Relaxed point defects in MgZnSn2As4 (I-4)

Each is one defect in a periodic cell, named by the atoms that it adds and removes. Nearby atoms may have rearranged, and its site needn't be the most stable one. Unless it was free, the lattice is the bulk crystal's, which may come from another functional.

Ge in place of one As atom (As23GeMg6Sn12Zn6, charge +1), loosely relaxed in r2SCAN+rVV10:
48
Lattice="2.9711 -8.9134 -5.9239 2.9711 8.9134 -5.9239 8.9134 -2.9711 5.9239" pbc="T T T"
Zn 5.982 -2.9 -8.957
Zn 5.868 3.121 -8.749
As 4.436 -4.319 -7.656
As 7.415 -1.616 -7.405
As 4.538 1.529 -7.447
Sn 5.766 -6.135 -6.416
Mg 2.999 2.987 -5.953
Mg 3.164 -8.677 -5.881
Sn 5.964 -0.035 -5.934
Mg 8.742 -3.216 -5.797
Sn 11.883 -0.094 -5.812
As 4.334 -1.495 -4.511
As 13.546 -4.372 -4.446
As 10.247 -1.559 -4.369
As 7.557 1.405 -4.449
As 4.401 4.535 -4.414
As 6.961 -5.043 -4.237
Ge 4.862 -6.791 -4.018
Zn 2.941 -0.043 -3.11
Sn 6.026 2.997 -3.061
Zn 8.935 -6.054 -2.955
Sn 5.802 -2.988 -2.956
Zn 8.918 -0.019 -2.973
Sn 6.05 -8.912 -2.861
Sn 11.892 -3.001 -2.947
Zn 8.93 5.964 -2.889
As 4.481 1.338 -1.767
As 10.306 -4.566 -1.558
As 7.448 -1.456 -1.594
As 10.41 -10.435 -1.491
As 1.587 -1.327 -1.491
As 10.358 1.423 -1.543
As 7.447 4.553 -1.488
As 7.59 -7.402 -1.398
As 4.36 -4.465 -1.377
Mg 11.821 -6.046 -0.06
Mg 5.923 0.011 -0.081
Mg 5.995 -5.935 0
Sn 8.87 -2.993 -0.038
Sn 8.999 3.042 -0.034
Sn 2.987 -2.859 0.095
As 10.439 -1.533 1.442
As 7.346 1.601 1.388
As 10.436 -7.471 1.586
As 7.336 -4.377 1.563
As 4.617 -1.477 1.584
Sn 8.836 0.019 2.822
Sn 8.915 -5.876 3.003

Ge in place of one As atom (As23GeMg6Sn12Zn6, atomic moments summing to 0.6 μB), loosely relaxed in r2SCAN+rVV10:
48
Lattice="2.9711 -8.9134 -5.9239 2.9711 8.9134 -5.9239 8.9134 -2.9711 5.9239" pbc="T T T"
Zn 5.97 -2.964 -8.89
Zn 5.886 2.984 -8.87
As 4.543 -4.365 -7.464
As 7.399 -1.572 -7.442
As 4.518 1.535 -7.435
Sn 5.901 -5.962 -5.892
Mg 2.993 -2.963 -5.946
Mg 8.928 -2.975 -5.919
Sn 5.964 -0.024 -5.912
Mg 2.973 2.979 -5.924
Ge 4.29 -7.401 -4.423
As 7.511 -4.509 -4.418
As 13.44 -4.531 -4.4
As 4.388 -1.436 -4.388
As 10.337 -1.432 -4.396
As 7.512 1.435 -4.402
As 4.398 4.511 -4.41
Sn 5.907 -8.856 -2.959
Zn 8.896 -5.938 -2.968
Sn 5.962 -2.983 -2.973
Sn 11.886 -2.984 -2.965
Zn 3 0.026 -2.962
Zn 8.917 -0.002 -2.968
Sn 5.948 2.971 -2.962
As 10.324 -10.46 -1.578
As 7.504 -7.358 -1.511
As 4.403 -4.546 -1.549
As 10.338 -4.534 -1.528
As 1.567 -1.394 -1.526
As 7.484 -1.409 -1.525
As 4.409 1.436 -1.517
As 10.35 1.414 -1.532
As 7.493 4.535 -1.533
Mg 11.799 5.914 -0.058
Sn 8.924 -8.922 -0.005
Mg 5.951 -5.947 -0.014
Sn 2.986 -2.966 0.004
Sn 8.923 -2.962 0
Mg 5.933 0.001 -0.004
Sn 8.901 2.962 0.001
As 10.483 -7.467 1.505
As 7.355 -4.398 1.513
As 4.517 -1.515 1.533
As 10.482 -1.53 1.525
As 7.345 1.537 1.525
Zn 5.923 -2.972 2.935
Sn 8.92 -5.928 2.968
Sn 8.929 0.024 2.961

Ge in place of one As atom (As63GeMg16Sn32Zn16, charge -1), relaxed in r2SCAN+rVV10:
128
Lattice="0 -11.8845 -11.8478 -11.8845 0 -11.8478 11.8845 0 -11.8478" pbc="T T T"
Sn -2.959 -11.879 -32.58
Zn 0.017 -8.93 -32.577
As -1.447 -10.318 -31.124
Sn -5.937 -11.883 -29.621
Mg -2.976 -8.908 -29.606
As -4.377 -10.454 -28.093
As 1.563 -10.461 -28.104
As -1.556 -7.361 -28.097
Zn 2.969 -11.883 -26.656
Sn -5.946 -8.92 -26.653
Sn 0.002 -8.917 -26.668
Zn -2.967 -5.941 -26.653
Zn -8.895 -11.865 -26.635
As -1.532 -10.472 -25.22
As 4.41 -10.473 -25.222
As -7.481 -10.441 -25.204
As -4.405 -7.35 -25.225
As 1.532 -7.353 -25.221
As -1.534 -4.527 -25.222
Mg 5.947 -11.88 -23.689
Sn -2.975 -8.913 -23.698
Sn 2.974 -8.911 -23.7
Mg -0.001 -5.937 -23.689
Sn -2.981 -2.98 -23.691
Sn -8.976 -8.957 -23.641
Ge -10.605 -10.355 -22.199
As -4.541 -10.338 -22.169
As 1.411 -10.338 -22.169
As 7.356 -10.337 -22.168
As -7.345 -7.489 -22.192
As -1.409 -7.486 -22.17
As 4.535 -7.485 -22.168
As -4.546 -4.404 -22.168
As 1.408 -4.389 -22.174
As -1.418 -1.563 -22.171
Sn -8.987 -11.824 -20.796
Zn -5.961 -8.911 -20.724
Zn 0.001 -8.91 -20.725
Zn 5.947 -8.91 -20.725
Sn -8.899 -5.963 -20.743
Sn -2.975 -5.942 -20.733
Sn 2.969 -5.932 -20.739
Zn -5.945 -2.972 -20.722
Zn 0.012 -2.958 -20.714
As -7.382 -10.347 -19.309
As -1.439 -10.323 -19.297
As 4.505 -10.321 -19.294
As -10.449 -7.504 -19.296
As -4.505 -7.505 -19.295
As 1.44 -7.497 -19.296
As 7.388 -7.495 -19.301
As -7.385 -4.383 -19.294
As -1.439 -4.377 -19.299
As 4.507 -4.378 -19.294
As -4.503 -1.558 -19.3
As 1.459 -1.56 -19.293
Sn -5.945 -11.872 -17.785
Sn 0.003 -11.878 -17.771
Mg -8.901 -8.924 -17.784
Mg -2.97 -8.909 -17.762
Mg 2.972 -8.908 -17.76
Sn -11.87 -5.939 -17.78
Sn -5.943 -5.941 -17.774
Sn -0.002 -5.936 -17.777
Sn 5.945 -5.943 -17.779
Mg -8.91 -2.968 -17.762
Mg -2.973 -2.968 -17.763
Mg 2.97 -2.964 -17.765
Sn 0.002 -0.015 -17.788
As 1.564 -4.512 -16.251
As -4.378 -10.46 -16.249
As 1.565 -10.455 -16.24
As -7.508 -7.37 -16.245
As -1.558 -7.365 -16.244
As 4.387 -7.364 -16.245
As -10.319 -4.515 -16.245
As -4.381 -4.515 -16.243
As 7.508 -4.515 -16.249
As -7.505 -1.418 -16.243
As -1.563 -1.426 -16.24
As 4.385 -1.421 -16.248
Zn -2.974 -11.881 -14.811
Sn -5.937 -8.912 -14.815
Sn 0.015 -8.894 -14.798
Zn -8.91 -5.938 -14.802
Zn -2.97 -5.941 -14.801
Zn 2.967 -5.941 -14.81
Sn -11.871 -2.972 -14.811
Sn -5.943 -2.967 -14.809
Sn -0.001 -2.975 -14.812
Sn 5.945 -2.966 -14.816
Zn -2.973 0 -14.803
As -1.547 -10.463 -13.396
As -4.409 -7.35 -13.366
As 1.562 -7.346 -13.372
As -7.48 -4.524 -13.368
As -1.531 -4.535 -13.364
As 4.41 -4.529 -13.38
As -10.342 -1.412 -13.38
As -4.415 -1.401 -13.367
As 1.535 -1.413 -13.372
As 7.479 -1.41 -13.371
Sn -2.976 -2.968 -11.855
Mg 11.85 -0.03 -11.879
Sn -2.959 -8.909 -11.847
Mg 0.009 -5.96 -11.844
Mg -5.943 -5.934 -11.842
Mg 5.938 -5.946 -11.846
Sn 2.968 -2.978 -11.849
Sn -8.898 -2.948 -11.836
Mg -5.971 -0.001 -11.837
Mg 0 -0.001 -11.842
As -1.402 -7.492 -10.305
As -4.543 -4.383 -10.322
As 1.41 -4.405 -10.316
As -7.357 -1.535 -10.288
As -1.409 -1.546 -10.324
As 4.535 -1.546 -10.326
Sn -2.972 -5.936 -8.91
Zn -5.944 -2.963 -8.88
Zn -0.002 -2.975 -8.879
Sn -2.976 -0.001 -8.891
Sn 2.975 0 -8.888
As -1.441 -4.385 -7.448
As -4.5 -1.561 -7.443
As 1.438 -1.559 -7.448
Mg -2.964 -2.969 -5.918
As -1.556 -1.426 -4.395

One Sn vacancy (As32Mg8Sn15Zn8), relaxed in r2SCAN+rVV10:
63
Lattice="-11.8845 0 0 0 -11.8845 0 17.8268 17.8268 11.8478" pbc="T T T"
Mg -0.027 -5.929 0.006
Mg -5.914 -0.053 0.004
Mg -11.879 -0.005 0
Sn -8.886 -2.963 0.055
As -7.329 -7.485 1.526
As -1.463 -7.474 1.508
As -4.527 -4.404 1.533
As -1.402 -1.561 1.513
As -4.509 1.51 1.539
As 1.436 1.542 1.504
As 1.41 -4.387 1.563
As -7.312 -1.549 1.609
Zn 0.041 3.009 2.898
Sn -2.951 -5.894 3.001
Sn 3.009 -5.933 2.968
Zn 0.014 -2.925 3.014
Sn -2.908 0.006 2.988
Sn 2.981 0.034 2.984
Zn -5.905 2.974 2.958
Zn -5.838 -2.966 3.056
As 4.523 -4.35 4.428
As -1.27 1.537 4.387
As 4.57 1.554 4.411
As -4.479 4.391 4.407
As 1.461 4.377 4.374
As -1.396 -4.339 4.477
As -4.321 -1.601 4.541
As 1.366 -1.414 4.473
As -0.173 -0.092 5.876
Sn 5.966 -0.053 5.923
Mg 2.967 2.932 5.915
Mg -2.884 2.954 5.88
Sn 0.065 5.936 5.936
Sn 5.978 5.964 5.937
Mg 2.891 8.905 5.948
Mg 9.21 9.028 6.222
As 1.404 1.293 7.254
As 7.497 1.466 7.4
As 4.379 4.527 7.447
As 10.315 4.534 7.434
As 4.371 10.439 7.438
As 1.502 7.397 7.513
As 7.555 7.405 7.479
Sn 11.515 9.002 8.572
Sn 11.854 2.917 8.792
Zn 2.832 11.823 8.815
Sn 5.914 2.971 8.892
Zn 8.926 5.941 8.95
Zn 2.937 5.952 8.884
Sn 5.907 8.886 8.876
Zn 8.585 12.138 9.166
As 13.263 10.374 10.159
As 4.34 13.234 10.246
As 7.487 4.497 10.339
As 13.408 4.455 10.269
As 4.38 7.345 10.34
As 10.415 7.316 10.326
As 10.366 13.279 10.348
As 7.462 10.395 10.364
Sn 8.991 8.853 11.84
Sn 14.767 8.941 11.781
Mg 11.943 11.83 11.826
Sn 14.864 14.826 11.825

One Mg vacancy (As32Mg7Sn16Zn8), relaxed in r2SCAN+rVV10:
63
Lattice="-11.8845 0 0 0 -11.8845 0 17.8268 17.8268 11.8478" pbc="T T T"
Sn -8.987 -8.973 0.017
Mg -5.942 -5.942 0.002
Sn -2.897 -2.911 0.017
Mg -5.942 0 0.008
As -1.245 -1.342 1.324
As 1.245 1.342 1.324
As -7.382 -7.511 1.514
As -1.404 -7.502 1.516
As -4.502 -4.373 1.514
As 1.404 -4.383 1.516
As -7.373 -1.534 1.535
As -4.511 1.534 1.535
Sn -2.959 -5.942 2.949
Sn 2.959 -5.942 2.949
Zn -0.047 -2.883 2.866
Sn -2.91 -0.048 2.905
Sn 2.91 0.048 2.905
Zn 0.047 2.883 2.866
Zn -5.941 -2.966 2.954
Zn -5.943 2.966 2.954
As -1.412 -4.353 4.366
As 4.512 -4.385 4.387
As -4.498 -1.56 4.386
As 1.422 -1.559 4.371
As -1.422 1.559 4.371
As 4.498 1.56 4.386
As -4.512 4.385 4.387
As 1.412 4.353 4.366
Mg 2.96 -2.967 5.914
Sn 0 0 5.911
Sn 5.942 0 5.924
Mg -2.96 2.967 5.914
Mg 2.973 2.981 5.926
Sn 0 5.942 5.925
Sn 5.942 5.942 5.93
Mg 8.912 8.904 5.926
As 1.557 1.429 7.455
As 7.503 1.446 7.458
As 4.382 4.52 7.468
As 10.294 4.528 7.478
As 1.591 7.356 7.478
As 7.502 7.365 7.468
As 4.381 10.439 7.458
As 10.328 10.455 7.455
Sn 5.99 3.036 8.937
Sn 11.885 2.983 8.892
Sn 5.894 8.849 8.937
Sn 11.884 8.902 8.892
Zn 2.977 11.883 8.89
Zn 8.908 11.886 8.89
Zn 8.818 5.891 8.975
Zn 3.067 5.993 8.975
As 13.444 4.54 10.322
As 10.325 7.345 10.322
As 13.45 10.447 10.331
As 7.476 10.453 10.306
As 4.408 13.316 10.306
As 10.319 13.323 10.331
As 7.281 4.699 10.524
As 4.604 7.186 10.524
Sn 14.913 8.839 11.821
Mg 5.942 11.885 11.834
Sn 8.856 14.93 11.821

Al in place of one Sn atom (AlAs64Mg16Sn31Zn16, charge -1), relaxed in r2SCAN+rVV10:
128
Lattice="0 -11.8845 -11.8478 -11.8845 0 -11.8478 11.8845 0 -11.8478" pbc="T T T"
Mg 0.002 -11.879 -35.532
Sn -2.959 -11.875 -32.573
Sn 2.971 -11.882 -32.572
Zn 0.002 -8.911 -32.551
As -1.442 -10.317 -31.12
Sn 0.022 -11.842 -29.577
Mg 2.935 -8.953 -29.562
Mg -2.932 -8.868 -29.56
Sn -0.016 -5.98 -29.578
As -4.364 -10.458 -28.09
As 1.466 -10.374 -28.001
As -1.46 -7.448 -28.002
Zn -8.912 -11.882 -26.65
Zn 2.943 -11.839 -26.686
Sn -5.929 -8.909 -26.661
Al 0.002 -8.912 -26.651
Sn 5.934 -8.913 -26.662
Zn -2.938 -5.985 -26.685
Zn -2.928 -11.86 -26.622
Zn 2.93 -5.964 -26.626
As -1.462 -10.384 -25.315
As 1.466 -7.438 -25.315
As -7.472 -10.47 -25.221
As 4.407 -10.474 -25.22
As -4.403 -7.348 -25.219
As -1.53 -4.54 -25.23
Mg -5.935 -11.88 -23.686
Mg 5.942 -11.878 -23.692
Mg -0.045 -11.847 -23.743
Sn -8.912 -8.915 -23.695
Sn -2.932 -8.935 -23.745
Sn 2.935 -8.888 -23.745
Mg 0.046 -5.974 -23.743
Mg -5.938 -5.939 -23.693
Mg 5.936 -5.94 -23.686
As -10.477 -10.334 -22.16
As -4.518 -10.324 -22.185
As 1.402 -10.341 -22.196
As 7.356 -10.34 -22.167
As -7.35 -7.482 -22.17
As -1.399 -7.481 -22.198
As 4.522 -7.499 -22.186
As -4.528 -4.391 -22.173
As 1.398 -4.399 -22.177
As -1.407 -1.542 -22.167
Sn -2.97 -11.881 -20.752
Sn 2.964 -11.872 -20.754
Zn 0 -8.912 -20.751
Sn -2.96 -5.95 -20.754
Sn 2.974 -5.943 -20.751
Zn -5.938 -8.915 -20.732
Zn 5.941 -8.908 -20.732
Sn -8.919 -5.948 -20.727
Sn 8.919 -5.943 -20.724
Zn -5.941 -2.968 -20.728
Zn 0.006 -2.964 -20.721
Zn 5.943 -2.969 -20.728
As -7.386 -10.308 -19.287
As -1.438 -10.319 -19.307
As 4.503 -10.323 -19.3
As -10.437 -7.504 -19.276
As -4.501 -7.498 -19.303
As 1.439 -7.504 -19.308
As 7.389 -7.515 -19.287
As -7.377 -4.381 -19.295
As -1.439 -4.383 -19.3
As 4.503 -4.384 -19.3
As -4.505 -1.555 -19.296
As 1.427 -1.54 -19.278
Sn -5.944 -11.882 -17.78
Sn -0.003 -11.879 -17.783
Sn 5.949 -11.872 -17.77
Mg -2.972 -8.912 -17.771
Mg 2.974 -8.906 -17.77
Sn -5.945 -5.95 -17.772
Sn 0.006 -5.942 -17.782
Sn 5.95 -5.94 -17.779
Mg -2.969 -2.969 -17.766
Mg 2.974 -2.961 -17.77
Mg 8.915 -2.975 -17.77
As 1.565 -10.456 -16.251
As -10.315 -4.512 -16.253
As 1.565 -4.513 -16.25
As -1.564 -1.424 -16.251
As -4.38 -10.455 -16.249
As -7.516 -7.365 -16.243
As -1.561 -7.366 -16.25
As 4.385 -7.366 -16.247
As -4.381 -4.515 -16.247
As 7.517 -4.525 -16.243
As -7.5 -1.422 -16.246
As 4.375 -1.412 -16.242
Sn 0.002 -8.911 -14.814
Zn -2.97 -5.94 -14.803
Zn 2.974 -5.939 -14.806
Sn -5.941 -2.97 -14.806
Sn 0.001 -2.961 -14.816
Sn 5.945 -2.969 -14.826
Zn 8.913 0.001 -14.806
As -1.533 -10.471 -13.372
As -4.41 -7.351 -13.372
As 1.535 -7.35 -13.37
As -7.484 -4.535 -13.376
As -1.529 -4.53 -13.373
As 4.413 -4.526 -13.375
As -10.353 -1.406 -13.371
As -4.399 -1.404 -13.374
As 1.533 -1.396 -13.38
As 7.475 -1.41 -13.373
Sn 2.964 -2.964 -11.862
Sn 8.925 -2.972 -11.861
Sn -2.968 -8.907 -11.848
Mg 0 -5.939 -11.836
Sn -8.915 -2.97 -11.85
Sn -2.968 -2.969 -11.849
As -1.402 -7.488 -10.314
As -4.528 -4.4 -10.318
As 1.413 -4.394 -10.319
As -7.353 -1.54 -10.32
As -1.395 -1.54 -10.331
As 4.533 -1.545 -10.326
Zn -0.004 -2.974 -8.875
As -4.5 -1.555 -7.454
As 1.441 -1.553 -7.455
As -1.423 -4.398 -7.431
Mg 2.971 -2.965 -5.92
As -1.561 -1.424 -4.402
Sn 0.004 -2.976 -2.969

Na in place of one Zn atom (As64Mg16NaSn32Zn15, charge -1), relaxed in r2SCAN+rVV10:
128
Lattice="0 -11.8845 -11.8478 -11.8845 0 -11.8478 11.8845 0 -11.8478" pbc="T T T"
As -1.566 -10.458 -31.043
Mg 2.978 -8.914 -29.598
As -4.371 -10.453 -28.095
As 1.543 -10.48 -28.111
As -1.543 -7.353 -28.112
Sn -5.929 -8.92 -26.671
Sn 0 -8.916 -26.677
Sn 5.919 -8.906 -26.668
Zn -2.96 -5.945 -26.662
Zn -8.918 -11.877 -26.639
Zn 8.902 -11.87 -26.643
Zn 2.965 -5.931 -26.647
As -7.442 -10.471 -25.243
As -1.532 -10.472 -25.224
As 4.397 -10.478 -25.227
As -4.403 -7.35 -25.228
As 1.528 -7.356 -25.225
As -1.537 -4.524 -25.223
Mg 0.003 -11.883 -23.692
Mg 5.938 -11.875 -23.691
Sn -8.876 -8.943 -23.713
Sn -2.974 -8.915 -23.702
Sn 2.971 -8.911 -23.702
Sn 8.86 -8.878 -23.709
Mg -5.947 -5.955 -23.692
Mg -0.008 -5.943 -23.695
Mg 5.934 -5.927 -23.684
As -10.369 -10.442 -22.272
As -4.536 -10.339 -22.166
As 1.411 -10.338 -22.166
As 7.339 -10.343 -22.161
As -7.348 -7.486 -22.164
As -1.414 -7.488 -22.167
As 4.533 -7.486 -22.167
As -4.541 -4.407 -22.176
As 1.398 -4.395 -22.176
As -1.434 -1.541 -22.158
Sn 2.977 -11.882 -20.73
Zn -5.954 -8.918 -20.721
Zn -0.003 -8.913 -20.724
Zn 5.945 -8.91 -20.718
Na 11.86 -8.915 -20.715
Sn -8.865 -5.914 -20.693
Sn -2.982 -5.946 -20.73
Sn 2.965 -5.935 -20.742
Zn -0.012 -2.968 -20.73
Zn 5.932 -2.961 -20.706
Sn -3.03 -0.043 -20.698
As -7.397 -10.336 -19.306
As -1.441 -10.326 -19.294
As 4.502 -10.319 -19.283
As -4.51 -7.508 -19.286
As 1.436 -7.499 -19.296
As 7.388 -7.484 -19.309
As -1.447 -4.384 -19.294
As 4.494 -4.38 -19.289
As -7.342 -4.344 -19.282
As -4.557 -1.609 -19.287
As 1.433 -1.564 -19.305
As -10.337 -7.389 -19.202
Sn -5.952 -11.879 -17.782
Mg -2.974 -8.916 -17.756
Mg 2.966 -8.908 -17.755
Mg 8.902 -8.906 -17.759
Sn -11.847 -5.9 -17.763
Sn -5.946 -5.94 -17.766
Sn -0.006 -5.942 -17.771
Sn 5.943 -5.944 -17.783
Mg -8.905 -2.961 -17.755
Mg -2.983 -2.976 -17.757
Mg 2.955 -2.968 -17.767
Sn -5.939 -0.001 -17.769
Sn -0.041 -0.048 -17.76
As -4.397 -10.455 -16.245
As 1.555 -10.454 -16.236
As -7.517 -7.366 -16.242
As -1.566 -7.367 -16.237
As 4.388 -7.367 -16.245
As -10.323 -4.473 -16.215
As -4.38 -4.523 -16.232
As 1.563 -4.523 -16.241
As 7.505 -4.517 -16.249
As -1.565 -1.469 -16.21
As -7.507 -1.413 -16.233
As 4.373 -1.426 -16.249
Sn -0.008 -8.912 -14.793
Zn 2.97 -5.953 -14.799
Zn -2.975 -5.945 -14.788
Sn -5.944 -2.967 -14.807
Sn -0.006 -2.991 -14.797
Sn 5.939 -2.971 -14.817
Zn -2.971 -0.004 -14.804
Zn 2.954 -0.004 -14.808
As -1.563 -10.452 -13.357
As -4.456 -7.351 -13.394
As 1.546 -7.366 -13.358
As -7.486 -4.521 -13.367
As -1.525 -4.544 -13.359
As 4.408 -4.532 -13.373
As -10.37 -1.395 -13.363
As -4.406 -1.409 -13.368
As 1.531 -1.423 -13.368
As 7.468 -1.413 -13.371
Mg 0.011 -5.934 -11.84
Sn -8.922 -2.956 -11.849
Sn -2.972 -2.977 -11.849
Sn 2.969 -2.976 -11.843
Sn 8.908 -2.973 -11.847
Mg -5.945 -0.004 -11.838
Mg 11.862 -0.005 -11.846
As -1.538 -7.37 -10.424
As 1.429 -4.407 -10.302
As -4.578 -4.348 -10.321
As -7.325 -1.576 -10.322
As -1.401 -1.548 -10.325
As 4.534 -1.541 -10.328
Sn -3.007 -5.891 -8.925
Zn 0.007 -2.978 -8.878
Zn 5.934 -2.978 -8.898
Sn -8.897 -0.034 -8.927
Sn -2.969 -0.005 -8.893
As -1.442 -4.375 -7.449
As -4.503 -1.557 -7.44
As 1.44 -1.557 -7.445
Mg -2.965 -2.967 -5.914
Sn -0.001 0.001 -5.921
As -1.571 -1.414 -4.388
Sn 0 -2.953 -2.952

In in place of one Sn atom (As24InMg6Sn11Zn6, charge +1), loosely relaxed in r2SCAN+rVV10:
48
Lattice="2.9711 -8.9134 -5.9239 2.9711 8.9134 -5.9239 8.9134 -2.9711 5.9239" pbc="T T T"
Sn 8.899 -0.019 -8.896
Zn 5.908 3.003 -8.866
Zn 5.69 -2.738 -8.559
As 4.359 1.584 -7.581
As 4.505 -4.471 -7.412
As 7.365 -1.477 -7.355
Sn 5.797 0.143 -5.992
Mg 8.893 -2.969 -5.929
Sn 5.891 -6.017 -5.832
As 6.873 2.121 -4.66
As 5.016 3.884 -4.654
As 4.381 -1.395 -4.454
As 10.309 -1.411 -4.464
As 7.534 -4.55 -4.448
As 13.49 -4.521 -4.399
As 4.307 -7.399 -4.326
Sn 6.014 -2.917 -3.101
Zn 8.879 -5.965 -2.952
Sn 11.836 -3.005 -3.047
Zn 2.952 -0.051 -2.978
Zn 9.249 -0.198 -2.691
In 5.933 2.949 -2.324
As 4.526 -4.49 -1.686
As 10.323 -4.534 -1.562
As 10.366 -10.502 -1.515
As 7.466 -7.385 -1.515
As 1.577 -1.471 -1.498
As 7.468 -1.364 -1.547
As 10.399 1.504 -1.478
As 4.27 1.27 -1.375
As 7.615 4.629 -1.391
Mg 5.955 -5.887 -0.065
Sn 3.109 -3.047 -0.076
Sn 8.954 -8.904 -0.02
Mg 11.887 -5.925 -0.043
Sn 8.917 -2.959 -0.031
Mg 0.048 -0.023 -0.015
Mg 11.868 -0.025 0.007
Mg 5.914 -0.053 0.074
Sn 8.91 2.969 0.08
As 10.495 -7.458 1.5
As 7.37 -4.402 1.498
As 10.473 -1.56 1.53
As 4.52 -1.601 1.578
As 7.344 1.513 1.556
Sn 8.952 -5.918 2.928
Zn 5.989 -2.994 2.948
Sn 8.908 -0.038 2.956

In in place of one Sn atom (As64InMg16Sn31Zn16, charge -1), relaxed in r2SCAN+rVV10:
128
Lattice="0 -11.8845 -11.8478 -11.8845 0 -11.8478 11.8845 0 -11.8478" pbc="T T T"
Sn -2.962 -11.882 -32.58
Zn -0.001 -8.914 -32.557
As -1.436 -10.331 -31.129
Sn 0.031 -11.874 -29.606
Mg 2.957 -8.938 -29.604
As -4.37 -10.461 -28.099
As 1.568 -10.46 -28.094
As -1.564 -7.37 -28.095
Zn 2.959 -11.869 -26.676
Sn -5.928 -8.91 -26.664
In 0.001 -8.916 -26.662
Sn 5.93 -8.918 -26.664
Zn -2.954 -5.963 -26.675
Zn -2.96 -11.877 -26.634
Zn 2.959 -5.952 -26.625
As -7.471 -10.47 -25.225
As -1.537 -10.483 -25.228
As 4.4 -10.472 -25.217
As -4.398 -7.357 -25.216
As 1.535 -7.347 -25.223
As -1.529 -4.545 -25.222
Mg -5.94 -11.883 -23.69
Mg -0.029 -11.872 -23.703
Mg 5.938 -11.881 -23.695
Sn -2.96 -8.952 -23.719
Sn -8.912 -8.917 -23.697
Sn 2.961 -8.879 -23.718
Mg 0.03 -5.954 -23.697
Mg -5.937 -5.947 -23.695
Mg 5.94 -5.942 -23.689
Mg 0.003 0.001 -23.685
As -10.477 -10.337 -22.162
As -4.542 -10.335 -22.165
As 1.41 -10.334 -22.189
As 7.351 -10.342 -22.168
As -7.35 -7.486 -22.169
As -1.411 -7.496 -22.189
As 4.543 -7.493 -22.168
As -4.531 -4.397 -22.172
As 1.408 -4.394 -22.163
As -1.408 -1.549 -22.172
Sn 2.966 -11.876 -20.751
Sn -2.965 -5.955 -20.75
Zn -5.943 -8.916 -20.726
Zn 0.001 -8.915 -20.742
Zn 5.943 -8.911 -20.727
Sn 2.981 -5.943 -20.744
Zn -5.943 -2.971 -20.73
Zn 0.002 -2.972 -20.726
Zn 5.943 -2.97 -20.726
Sn 2.971 -0.005 -20.731
As -7.381 -10.321 -19.298
As -1.438 -10.325 -19.303
As 4.503 -10.324 -19.3
As -10.45 -7.496 -19.283
As -4.505 -7.503 -19.298
As 1.439 -7.503 -19.305
As 7.381 -7.505 -19.301
As -7.38 -4.383 -19.297
As -1.442 -4.386 -19.301
As 4.505 -4.381 -19.293
As -4.506 -1.559 -19.298
As 1.433 -1.566 -19.299
Sn 5.943 -11.879 -17.774
Mg -2.974 -8.918 -17.769
Mg 2.973 -8.908 -17.769
Mg 8.925 -8.887 -17.757
Sn 11.854 -5.952 -17.758
Sn -5.946 -5.949 -17.772
Sn 0.004 -5.942 -17.781
Sn 5.95 -5.94 -17.777
Mg -8.918 -2.974 -17.764
Mg -2.97 -2.969 -17.765
Mg 2.971 -2.967 -17.765
Mg 8.914 -2.975 -17.763
As 1.563 -10.459 -16.251
As -1.563 -7.369 -16.25
As -10.319 -4.525 -16.251
As -1.564 -1.42 -16.253
As -4.383 -10.461 -16.248
As -7.517 -7.366 -16.246
As 4.385 -7.367 -16.248
As -4.382 -4.516 -16.248
As 1.56 -4.515 -16.245
As 7.509 -4.521 -16.24
As -7.505 -1.426 -16.247
As 4.379 -1.425 -16.24
Sn 0.001 -8.914 -14.815
Zn -2.972 -5.942 -14.804
Zn 2.975 -5.94 -14.805
Sn -11.877 -2.984 -14.813
Sn -5.943 -2.971 -14.808
Sn -0.005 -2.961 -14.816
Sn 5.945 -2.973 -14.828
Zn -8.913 0 -14.802
Zn 8.911 -0.002 -14.804
As -1.534 -10.474 -13.372
As -4.414 -7.356 -13.377
As 1.534 -7.352 -13.371
As -7.474 -4.529 -13.376
As -1.535 -4.529 -13.373
As 4.414 -4.53 -13.375
As -10.35 -1.412 -13.37
As -4.412 -1.412 -13.378
As 1.531 -1.401 -13.374
As 7.473 -1.415 -13.373
Sn -2.974 -8.91 -11.85
Sn -2.973 -2.966 -11.851
Sn 2.966 -2.969 -11.862
Sn 8.92 -2.977 -11.86
Mg -0.005 -5.941 -11.839
Sn -8.912 -2.974 -11.849
As -1.408 -7.49 -10.317
As -4.534 -4.396 -10.323
As 1.408 -4.395 -10.324
As -7.349 -1.544 -10.323
As -1.406 -1.548 -10.32
As 4.532 -1.547 -10.327
Sn -2.969 -5.936 -8.885
Sn 2.963 -5.946 -8.886
Zn -0.002 -2.97 -8.881
Sn -2.977 -0.001 -8.897
As -1.433 -4.375 -7.451
As 1.441 -1.558 -7.455
As -4.502 -1.561 -7.446
Sn -5.948 -0.003 -5.93
Sn -0.003 -0.003 -5.932
As -1.559 -1.43 -4.394
